Relaxed structures from a DFT study of In at the Σ3 (112)[1-10] symmetric tilt grain boundary in fcc Cu

They can include metastable forms and reference structures, such as a clean host or a free molecule. Learned potentials proposed many of the starting structures, and made any amorphous part.

A periodic cell (231 Cu and 1 In atoms), relaxed in r2SCAN with the first 20 atoms held:
232
Lattice="5.0567 6.1932 0 -5.0567 6.1932 0 0 0 42.5377" pbc="T T T"
Cu 0 0.061 0.922
Cu -1.264 4.151 0.874
Cu 1.264 4.15 0.874
Cu -2.528 6.254 0.922
Cu 0 6.254 0.922
Cu 2.528 6.254 0.922
Cu -1.264 10.344 0.874
Cu 1.264 10.344 0.874
Cu -2.529 3.63 40.982
Cu 0 3.63 40.982
Cu 2.529 3.63 40.982
Cu 0 9.823 40.982
Cu -3.793 5.758 41.424
Cu -1.264 5.758 41.424
Cu 1.264 5.758 41.424
Cu 3.793 5.758 41.424
Cu -1.264 1.926 42.401
Cu 1.264 1.926 42.401
Cu -1.264 8.119 42.401
Cu 1.264 8.119 42.401
Cu 0.001 2.335 2.019
Cu -2.527 8.528 2.019
Cu 0.001 8.528 2.019
Cu 2.53 8.528 2.019
Cu -3.791 6.6 2.959
Cu -1.263 6.6 2.959
Cu 1.266 6.6 2.959
Cu 3.794 6.6 2.959
Cu -2.525 4.516 3.212
Cu 0.003 4.516 3.212
Cu 2.531 4.516 3.212
Cu 0.003 10.71 3.212
Cu -1.262 2.571 4.197
Cu 1.267 2.571 4.197
Cu -1.262 8.764 4.197
Cu 1.267 8.764 4.197
Cu 0.002 0.537 5.026
Cu -2.527 6.73 5.026
Cu 0.002 6.73 5.026
Cu 2.53 6.73 5.026
Cu -3.792 4.666 5.527
Cu -1.263 4.666 5.527
Cu 1.265 4.666 5.527
Cu 3.794 4.666 5.527
Cu 0.001 2.642 6.38
Cu -2.528 8.835 6.38
Cu 0.001 8.835 6.379
Cu 2.529 8.835 6.38
Cu -3.793 6.771 7.144
Cu -1.265 6.771 7.144
Cu 1.264 6.771 7.144
Cu 3.792 6.771 7.144
Cu -2.531 4.713 7.774
Cu -0.002 4.713 7.774
Cu 2.526 4.713 7.774
Cu -0.002 10.906 7.774
Cu -1.266 2.666 8.561
Cu 1.262 2.666 8.561
Cu -1.267 8.859 8.561
Cu 1.262 8.859 8.561
Cu -0.004 0.604 9.299
Cu -2.532 6.797 9.299
Cu -0.003 6.797 9.299
Cu 2.525 6.797 9.299
Cu -3.797 4.74 9.983
Cu -1.269 4.74 9.983
Cu 1.259 4.74 9.983
Cu 3.788 4.74 9.983
Cu -0.005 2.686 10.744
Cu -2.533 8.88 10.744
Cu -0.004 8.88 10.744
Cu 2.524 8.88 10.744
Cu -3.799 6.821 11.47
Cu -1.27 6.821 11.47
Cu 1.259 6.821 11.472
Cu 3.787 6.821 11.472
Cu -2.535 4.762 12.174
Cu -0.008 4.763 12.174
Cu 2.521 4.762 12.174
Cu -0.006 10.956 12.174
Cu -1.272 2.707 12.934
Cu 1.256 2.707 12.932
Cu -1.271 8.9 12.932
Cu 1.257 8.9 12.935
Cu -0.007 0.65 13.649
Cu -2.537 6.843 13.646
Cu -0.009 6.843 13.649
Cu 2.52 6.843 13.65
Cu -3.8 4.783 14.357
Cu -1.275 4.783 14.357
Cu 1.254 4.784 14.354
Cu 3.785 4.784 14.355
Cu -0.01 2.727 15.134
Cu -2.538 8.922 15.129
Cu -0.009 8.921 15.134
Cu 2.519 8.921 15.138
Cu -3.799 6.868 15.821
Cu -1.278 6.868 15.821
Cu 1.253 6.869 15.824
Cu 3.784 6.869 15.824
Cu -2.539 4.804 16.534
Cu -0.013 4.803 16.525
Cu 2.517 4.807 16.52
Cu -0.009 10.997 16.526
Cu 1.256 2.754 17.347
Cu -1.279 8.948 17.347
Cu -1.276 2.752 17.359
Cu 1.253 8.946 17.359
Cu 0.002 0.705 17.975
Cu -2.541 6.903 17.994
Cu -0.026 6.899 17.974
Cu 2.516 6.898 17.985
Cu -3.806 4.833 18.69
Cu -1.275 4.833 18.69
Cu 1.255 4.824 18.677
Cu 3.778 4.825 18.677
Cu -0.011 2.811 19.627
Cu -2.541 9.006 19.645
Cu -0.014 9.005 19.627
Cu 2.515 8.998 19.66
Cu -3.789 6.879 20.136
Cu -1.295 6.878 20.135
Cu 1.191 6.861 20.076
Cu 3.838 6.862 20.077
Cu 1.199 4.472 21.072
Cu -1.296 4.569 21.077
Cu -1.225 10.666 21.071
Cu 1.271 10.763 21.077
Cu -1.193 2.373 21.971
Cu 1.168 8.567 21.969
Cu 1.28 2.285 22.072
Cu -1.305 8.479 22.072
Cu 0.048 0.187 22.248
Cu -0.076 6.38 22.248
Cu -2.542 6.367 22.258
In 2.514 6.408 22.252
Cu -2.541 4.046 23.269
Cu 2.515 4.018 23.338
Cu -0.008 4.084 23.283
Cu -0.018 10.277 23.284
Cu -3.797 5.947 24.32
Cu -1.286 5.947 24.32
Cu -0.006 1.87 24.391
Cu 1.21 5.944 24.392
Cu 3.82 5.945 24.393
Cu -0.018 8.062 24.392
Cu -2.54 8.032 24.455
Cu 2.517 8.057 24.491
Cu 1.247 3.737 25.507
Cu -1.273 3.754 25.479
Cu -1.272 9.93 25.507
Cu 1.247 9.947 25.479
Cu -2.541 5.75 26.378
Cu -0.033 5.741 26.403
Cu 2.516 5.742 26.402
Cu 0.008 11.934 26.403
Cu -1.267 1.629 26.777
Cu 1.255 1.629 26.796
Cu -1.277 7.822 26.796
Cu 1.246 7.822 26.778
Cu -2.54 3.637 27.675
Cu -0.015 3.634 27.69
Cu 2.517 3.635 27.696
Cu -0.008 9.826 27.69
Cu -3.796 5.707 28.488
Cu -1.281 5.707 28.488
Cu 1.25 5.708 28.485
Cu 3.786 5.708 28.485
Cu -0.008 1.578 29.068
Cu -2.537 7.773 29.076
Cu -0.008 7.771 29.068
Cu 2.52 7.774 29.06
Cu -1.275 3.628 29.874
Cu 1.254 3.63 29.878
Cu -1.271 9.823 29.878
Cu 1.258 9.821 29.874
Cu -2.536 5.703 30.631
Cu -0.009 5.703 30.627
Cu 2.521 5.704 30.624
Cu -0.006 11.896 30.627
Cu -1.271 1.574 31.292
Cu 1.257 1.575 31.296
Cu -1.27 7.768 31.296
Cu 1.258 7.767 31.292
Cu -2.535 3.635 32.062
Cu -0.008 3.636 32.063
Cu 2.522 3.636 32.063
Cu -0.005 9.829 32.063
Cu -3.798 5.705 32.797
Cu -1.269 5.705 32.797
Cu 1.259 5.705 32.794
Cu 3.787 5.705 32.794
Cu -0.005 1.579 33.494
Cu -2.533 7.772 33.495
Cu -0.004 7.772 33.494
Cu 2.524 7.772 33.493
Cu -1.269 3.643 34.254
Cu 1.26 3.643 34.254
Cu -1.268 9.836 34.254
Cu 1.26 9.836 34.254
Cu -2.532 5.709 34.973
Cu -0.003 5.709 34.973
Cu 2.525 5.709 34.972
Cu -0.004 11.903 34.972
Cu -1.267 1.585 35.681
Cu 1.262 1.585 35.681
Cu -1.266 7.778 35.681
Cu 1.262 7.778 35.681
Cu -2.531 3.65 36.458
Cu -0.002 3.65 36.457
Cu 2.526 3.65 36.456
Cu -0.002 9.844 36.457
Cu -3.794 5.711 37.148
Cu -1.265 5.711 37.148
Cu 1.263 5.712 37.148
Cu 3.791 5.712 37.148
Cu -0.001 1.592 37.855
Cu -2.529 7.785 37.855
Cu 0 7.785 37.855
Cu 2.528 7.785 37.855
Cu -1.264 3.656 38.681
Cu 1.264 3.656 38.68
Cu -1.264 9.85 38.68
Cu 1.264 9.85 38.681
Cu -2.528 5.71 39.309
Cu 0 5.71 39.308
Cu 2.529 5.71 39.309
Cu 0 11.904 39.309
Cu -1.263 1.601 40.015
Cu 1.266 1.601 40.015
Cu -1.262 7.794 40.015
Cu 1.266 7.794 40.015

A slab (231 Cu and 1 In atoms), relaxed in r2SCAN with the first 20 atoms held:
232
Lattice="5.0567 6.1932 0 -5.0567 6.1932 0 0 0 54.39" pbc="T T F"
Cu -2.526 3.67 26.237
Cu 0.003 3.67 26.237
Cu 2.531 3.67 26.237
Cu 0.003 9.863 26.237
Cu -3.79 5.796 26.675
Cu -1.262 5.796 26.675
Cu 1.267 5.796 26.675
Cu 3.795 5.796 26.675
Cu -1.262 1.969 27.656
Cu 1.267 1.969 27.656
Cu -1.262 8.162 27.656
Cu 1.267 8.162 27.656
Cu 0.003 0.103 28.703
Cu -1.262 4.193 28.675
Cu 1.267 4.193 28.675
Cu -2.526 6.297 28.703
Cu 0.003 6.297 28.703
Cu 2.531 6.297 28.703
Cu -1.262 10.386 28.675
Cu 1.267 10.386 28.675
Cu -1.275 3.77 6.474
Cu 1.253 3.771 6.474
Cu -1.275 9.964 6.474
Cu 1.253 9.964 6.474
Cu -2.54 5.797 7.102
Cu -0.011 5.797 7.102
Cu 2.517 5.797 7.102
Cu -0.011 11.991 7.102
Cu -1.276 1.648 7.758
Cu 1.252 1.648 7.758
Cu -1.276 7.841 7.758
Cu 1.252 7.841 7.758
Cu -2.54 3.699 8.557
Cu -0.012 3.699 8.557
Cu 2.517 3.699 8.557
Cu -0.012 9.893 8.557
Cu -3.804 5.8 9.27
Cu -1.276 5.8 9.27
Cu 1.253 5.8 9.27
Cu 3.781 5.8 9.27
Cu -0.011 1.663 9.988
Cu -2.539 7.856 9.988
Cu -0.011 7.856 9.988
Cu 2.518 7.856 9.988
Cu -1.274 3.732 10.727
Cu 1.255 3.732 10.727
Cu -1.274 9.925 10.727
Cu 1.255 9.925 10.727
Cu -2.537 5.796 11.456
Cu -0.008 5.796 11.456
Cu 2.52 5.796 11.456
Cu -0.008 11.99 11.456
Cu -1.272 1.666 12.181
Cu 1.256 1.666 12.181
Cu -1.272 7.859 12.181
Cu 1.256 7.859 12.181
Cu -2.536 3.729 12.915
Cu -0.008 3.73 12.915
Cu 2.52 3.729 12.915
Cu -0.008 9.923 12.915
Cu -3.8 5.794 13.647
Cu -1.271 5.794 13.647
Cu 1.257 5.794 13.647
Cu 3.785 5.794 13.647
Cu -0.006 1.664 14.373
Cu -2.534 7.857 14.373
Cu -0.006 7.857 14.373
Cu 2.522 7.857 14.373
Cu -1.269 3.727 15.104
Cu 1.259 3.727 15.104
Cu -1.269 9.92 15.104
Cu 1.259 9.92 15.104
Cu -2.533 5.79 15.835
Cu -0.004 5.79 15.835
Cu 2.524 5.79 15.835
Cu -0.004 11.983 15.835
Cu -1.268 1.661 16.561
Cu 1.26 1.661 16.561
Cu -1.268 7.854 16.561
Cu 1.26 7.854 16.561
Cu -2.532 3.723 17.297
Cu -0.004 3.723 17.297
Cu 2.525 3.723 17.297
Cu -0.004 9.917 17.297
Cu -3.795 5.785 18.024
Cu -1.267 5.785 18.024
Cu 1.262 5.785 18.024
Cu 3.79 5.785 18.024
Cu -0.002 1.657 18.747
Cu -2.53 7.85 18.747
Cu -0.002 7.85 18.747
Cu 2.527 7.85 18.747
Cu -1.265 3.72 19.496
Cu 1.263 3.72 19.496
Cu -1.265 9.913 19.496
Cu 1.263 9.913 19.496
Cu -2.529 5.781 20.212
Cu -0.001 5.781 20.212
Cu 2.528 5.781 20.211
Cu -0.001 11.974 20.211
Cu -1.264 1.654 20.929
Cu 1.264 1.654 20.929
Cu -1.264 7.847 20.929
Cu 1.264 7.847 20.929
Cu -2.528 3.715 21.703
Cu 0 3.715 21.702
Cu 2.529 3.715 21.702
Cu 0 9.909 21.702
Cu -3.791 5.773 22.392
Cu -1.263 5.773 22.392
Cu 1.265 5.773 22.392
Cu 3.794 5.773 22.392
Cu 0.002 1.651 23.105
Cu -2.526 7.844 23.105
Cu 0.002 7.844 23.105
Cu 2.53 7.844 23.105
Cu -1.262 3.71 23.931
Cu 1.267 3.71 23.931
Cu -1.262 9.903 23.931
Cu 1.266 9.904 23.931
Cu -2.526 5.762 24.556
Cu 0.003 5.762 24.556
Cu 2.531 5.762 24.555
Cu 0.003 11.955 24.556
Cu -1.26 1.648 25.266
Cu 1.269 1.648 25.266
Cu -1.26 7.841 25.266
Cu 1.268 7.841 25.266
Cu 0.004 2.363 29.819
Cu -2.525 8.556 29.82
Cu 0.004 8.556 29.82
Cu 2.532 8.556 29.819
Cu -3.789 6.604 30.742
Cu -1.26 6.604 30.741
Cu 1.268 6.604 30.742
Cu 3.796 6.604 30.742
Cu -2.523 4.52 31.044
Cu 0.005 4.52 31.044
Cu 2.533 4.52 31.044
Cu 0.004 10.713 31.043
Cu -1.26 2.55 32.004
Cu 1.269 2.549 32.006
Cu -1.26 8.743 32.006
Cu 1.269 8.743 32.006
Cu 0.003 0.493 32.819
Cu -2.525 6.686 32.819
Cu 0.004 6.686 32.819
Cu 2.532 6.686 32.819
Cu -1.261 4.623 33.361
Cu 1.267 4.623 33.361
Cu -1.262 10.816 33.361
Cu 1.266 10.816 33.36
Cu 0.002 2.585 34.194
Cu -2.526 8.778 34.194
Cu 0.003 8.778 34.194
Cu 2.532 8.778 34.193
Cu -3.791 6.707 34.95
Cu -1.263 6.706 34.951
Cu 1.265 6.707 34.95
Cu 3.794 6.707 34.951
Cu -2.529 4.645 35.603
Cu 0.001 4.645 35.603
Cu 2.529 4.645 35.604
Cu 0.001 10.839 35.604
Cu -1.264 2.59 36.382
Cu 1.262 2.59 36.379
Cu -1.264 8.783 36.378
Cu 1.266 8.784 36.379
Cu -0.001 0.522 37.116
Cu -2.53 6.715 37.118
Cu -0.002 6.715 37.117
Cu 2.526 6.715 37.116
Cu -3.795 4.654 37.817
Cu -1.267 4.654 37.816
Cu 1.261 4.655 37.817
Cu 3.79 4.654 37.816
Cu -0.002 2.593 38.569
Cu -2.531 8.787 38.563
Cu -0.002 8.787 38.563
Cu 2.526 8.786 38.569
Cu -3.795 6.721 39.299
Cu -1.268 6.721 39.298
Cu 1.26 6.721 39.299
Cu 3.789 6.721 39.294
Cu -2.533 4.659 40.016
Cu -0.004 4.659 40.016
Cu 2.525 4.658 40.015
Cu -0.005 10.851 40.015
Cu -1.27 8.791 40.749
Cu -1.269 2.598 40.754
Cu 1.262 2.598 40.754
Cu 1.255 8.791 40.753
Cu -0.008 0.532 41.476
Cu -2.534 6.726 41.484
Cu -0.008 6.726 41.484
Cu 2.523 6.725 41.475
Cu -3.801 4.663 42.211
Cu -1.271 4.663 42.213
Cu 1.26 4.663 42.211
Cu 3.786 4.662 42.211
Cu -0.003 2.599 42.938
Cu -2.531 8.792 42.948
Cu -0.011 8.792 42.948
Cu 2.517 8.792 42.938
Cu -3.806 6.729 43.663
Cu -1.272 6.727 43.675
Cu 1.262 6.729 43.663
Cu 3.784 6.725 43.663
Cu -2.542 4.66 44.402
Cu -0.004 4.66 44.402
Cu 2.522 4.657 44.409
Cu -0.011 10.85 44.41
Cu -1.274 2.597 45.11
Cu 1.254 2.602 45.132
Cu 1.254 8.796 45.132
Cu -1.274 8.791 45.151
Cu -0.011 0.506 45.833
Cu -2.538 6.705 45.842
Cu -0.012 6.705 45.842
Cu 2.517 6.7 45.833
Cu -1.276 4.63 46.601
Cu -3.798 4.658 46.635
Cu 1.247 4.658 46.636
Cu 3.781 4.653 46.65
Cu -0.019 2.611 47.29
Cu -2.556 8.813 47.303
Cu 0.005 8.812 47.302
Cu 2.525 8.804 47.289
Cu -3.86 6.774 47.942
Cu 1.31 6.775 47.942
Cu 3.781 6.777 47.92
In -1.275 6.667 48.393

A slab (232 Cu and 1 In atoms), relaxed in r2SCAN with the first 20 atoms held:
233
Lattice="5.0567 6.1932 0 -5.0567 6.1932 0 0 0 54.39" pbc="T T F"
Cu -2.526 3.67 26.237
Cu 0.003 3.67 26.237
Cu 2.531 3.67 26.237
Cu 0.003 9.863 26.237
Cu -3.79 5.796 26.675
Cu -1.262 5.796 26.675
Cu 1.267 5.796 26.675
Cu 3.795 5.796 26.675
Cu -1.262 1.969 27.656
Cu 1.267 1.969 27.656
Cu -1.262 8.162 27.656
Cu 1.267 8.162 27.656
Cu 0.003 0.103 28.703
Cu -1.262 4.193 28.675
Cu 1.267 4.193 28.675
Cu -2.526 6.297 28.703
Cu 0.003 6.297 28.703
Cu 2.531 6.297 28.703
Cu -1.262 10.386 28.675
Cu 1.267 10.386 28.675
In -0.009 7.798 5.39
Cu -1.277 9.956 6.426
Cu 1.25 9.957 6.425
Cu -1.283 3.746 6.452
Cu 1.257 3.746 6.452
Cu -2.541 5.792 7.073
Cu -0.014 5.763 7.067
Cu 2.513 5.793 7.07
Cu -0.014 11.983 7.093
Cu -1.271 1.643 7.756
Cu 1.242 1.643 7.756
Cu -1.315 7.83 7.801
Cu 1.286 7.829 7.804
Cu -2.545 3.704 8.541
Cu -0.014 3.691 8.548
Cu 2.517 3.705 8.54
Cu -0.014 9.901 8.562
Cu -3.8 5.797 9.255
Cu -1.274 5.785 9.268
Cu 1.248 5.785 9.268
Cu 3.773 5.796 9.255
Cu -0.012 1.655 9.988
Cu -0.012 7.85 9.982
Cu -2.55 7.854 10.001
Cu 2.526 7.855 10.001
Cu -1.275 3.726 10.722
Cu 1.253 3.726 10.722
Cu -1.279 9.922 10.726
Cu 1.256 9.923 10.726
Cu -0.011 11.982 11.446
Cu -2.54 5.793 11.452
Cu -0.011 5.792 11.456
Cu 2.519 5.793 11.451
Cu -1.269 1.662 12.186
Cu 1.249 1.663 12.187
Cu -1.273 7.856 12.177
Cu 1.252 7.856 12.178
Cu -2.537 3.727 12.915
Cu -0.01 3.727 12.911
Cu 2.517 3.728 12.915
Cu -0.01 9.92 12.916
Cu -3.802 5.79 13.642
Cu -1.273 5.791 13.645
Cu 1.255 5.791 13.645
Cu 3.785 5.791 13.642
Cu -0.007 1.66 14.378
Cu -2.536 7.854 14.368
Cu -0.008 7.854 14.371
Cu 2.52 7.854 14.367
Cu -1.269 3.725 15.103
Cu 1.256 3.725 15.104
Cu -1.272 9.918 15.105
Cu 1.258 9.918 15.104
Cu -2.535 5.787 15.832
Cu -0.006 5.788 15.836
Cu 2.523 5.788 15.832
Cu -0.006 11.981 15.832
Cu -1.272 1.659 16.561
Cu 1.26 1.659 16.56
Cu -1.271 7.852 16.558
Cu 1.259 7.852 16.559
Cu -2.533 3.722 17.298
Cu -0.005 3.722 17.299
Cu 2.522 3.722 17.297
Cu -0.005 9.915 17.296
Cu -3.797 5.784 18.023
Cu -1.269 5.784 18.023
Cu 1.262 5.784 18.023
Cu 3.789 5.784 18.022
Cu -0.003 1.656 18.744
Cu -2.531 7.85 18.747
Cu -0.003 7.849 18.745
Cu 2.525 7.849 18.747
Cu -1.266 3.719 19.497
Cu 1.261 3.719 19.497
Cu -1.267 9.913 19.495
Cu 1.262 9.913 19.495
Cu -2.531 5.78 20.21
Cu -0.002 5.78 20.208
Cu 2.527 5.781 20.21
Cu -0.002 11.974 20.211
Cu -1.265 1.654 20.928
Cu 1.263 1.653 20.928
Cu -1.264 7.847 20.929
Cu 1.263 7.847 20.929
Cu -2.529 3.715 21.703
Cu 0 3.715 21.705
Cu 2.528 3.716 21.703
Cu 0 9.909 21.702
Cu -3.792 5.773 22.392
Cu -1.263 5.773 22.391
Cu 1.264 5.773 22.391
Cu 3.793 5.773 22.392
Cu 0.001 1.65 23.104
Cu -2.527 7.844 23.103
Cu 0.001 7.844 23.105
Cu 2.53 7.844 23.104
Cu -1.262 3.71 23.932
Cu 1.266 3.71 23.932
Cu -1.263 9.903 23.931
Cu 1.266 9.903 23.93
Cu -2.526 5.762 24.555
Cu 0.002 5.762 24.555
Cu 2.531 5.762 24.555
Cu 0.003 11.955 24.556
Cu -1.26 1.648 25.266
Cu 1.268 1.648 25.266
Cu -1.261 7.841 25.266
Cu 1.268 7.841 25.266
Cu 0.004 2.363 29.819
Cu -2.525 8.556 29.82
Cu 0.004 8.556 29.819
Cu 2.532 8.556 29.82
Cu -3.789 6.604 30.742
Cu -1.26 6.604 30.742
Cu 1.268 6.604 30.742
Cu 3.797 6.604 30.742
Cu -2.523 4.52 31.043
Cu 0.005 4.52 31.044
Cu 2.533 4.52 31.042
Cu 0.005 10.713 31.043
Cu -1.259 2.55 32.006
Cu 1.269 2.55 32.006
Cu -1.259 8.743 32.006
Cu 1.269 8.743 32.006
Cu 0.004 0.493 32.82
Cu -2.525 6.686 32.819
Cu 0.004 6.686 32.82
Cu 2.532 6.686 32.82
Cu -1.262 4.623 33.36
Cu 1.267 4.623 33.36
Cu -1.262 10.816 33.36
Cu 1.267 10.816 33.36
Cu 0.003 2.586 34.194
Cu -2.526 8.779 34.194
Cu 0.003 8.779 34.194
Cu 2.531 8.779 34.194
Cu -3.791 6.707 34.95
Cu -1.263 6.707 34.95
Cu 1.266 6.707 34.95
Cu 3.794 6.707 34.95
Cu -2.528 4.646 35.604
Cu 0 4.646 35.604
Cu 2.529 4.646 35.604
Cu 0 10.84 35.603
Cu -1.264 2.591 36.38
Cu 1.264 2.591 36.38
Cu -1.264 8.784 36.38
Cu 1.264 8.784 36.38
Cu -0.002 0.523 37.117
Cu -2.53 6.716 37.117
Cu -0.002 6.716 37.117
Cu 2.527 6.716 37.117
Cu -3.795 4.656 37.816
Cu -1.267 4.656 37.816
Cu 1.262 4.656 37.816
Cu 3.79 4.656 37.816
Cu -0.002 2.595 38.566
Cu -2.531 8.788 38.566
Cu -0.002 8.788 38.566
Cu 2.526 8.788 38.566
Cu -3.796 6.723 39.298
Cu -1.267 6.723 39.298
Cu 1.261 6.723 39.298
Cu 3.789 6.723 39.298
Cu -2.533 4.661 40.016
Cu -0.005 4.661 40.016
Cu 2.524 4.661 40.015
Cu -0.005 10.854 40.016
Cu -1.27 2.599 40.751
Cu 1.259 2.599 40.751
Cu -1.27 8.793 40.751
Cu 1.259 8.793 40.751
Cu -0.006 0.534 41.483
Cu -2.535 6.727 41.483
Cu -0.006 6.727 41.483
Cu 2.522 6.727 41.483
Cu -3.799 4.665 42.212
Cu -1.271 4.665 42.212
Cu 1.258 4.665 42.212
Cu 3.786 4.665 42.212
Cu -0.007 2.603 42.94
Cu -2.535 8.796 42.94
Cu -0.007 8.796 42.94
Cu 2.522 8.796 42.94
Cu -3.801 6.731 43.67
Cu -1.272 6.731 43.67
Cu 1.256 6.731 43.67
Cu 3.784 6.731 43.67
Cu -2.538 4.662 44.407
Cu -0.009 4.662 44.407
Cu 2.519 4.662 44.407
Cu -0.009 10.856 44.407
Cu -1.274 2.606 45.126
Cu 1.254 2.606 45.126
Cu -1.274 8.8 45.126
Cu 1.254 8.8 45.126
Cu -0.01 0.506 45.839
Cu -2.539 6.699 45.839
Cu -0.01 6.699 45.839
Cu 2.518 6.699 45.839
Cu -1.275 4.648 46.638
Cu 1.254 4.648 46.638
Cu 3.782 4.648 46.638
Cu 1.254 10.841 46.638
Cu -0.01 2.605 47.293
Cu -2.538 8.798 47.293
Cu -0.01 8.798 47.293
Cu 2.519 8.798 47.293
Cu -3.802 6.772 47.922
Cu -1.274 6.772 47.922
Cu 1.254 6.772 47.922
Cu 3.783 6.772 47.922
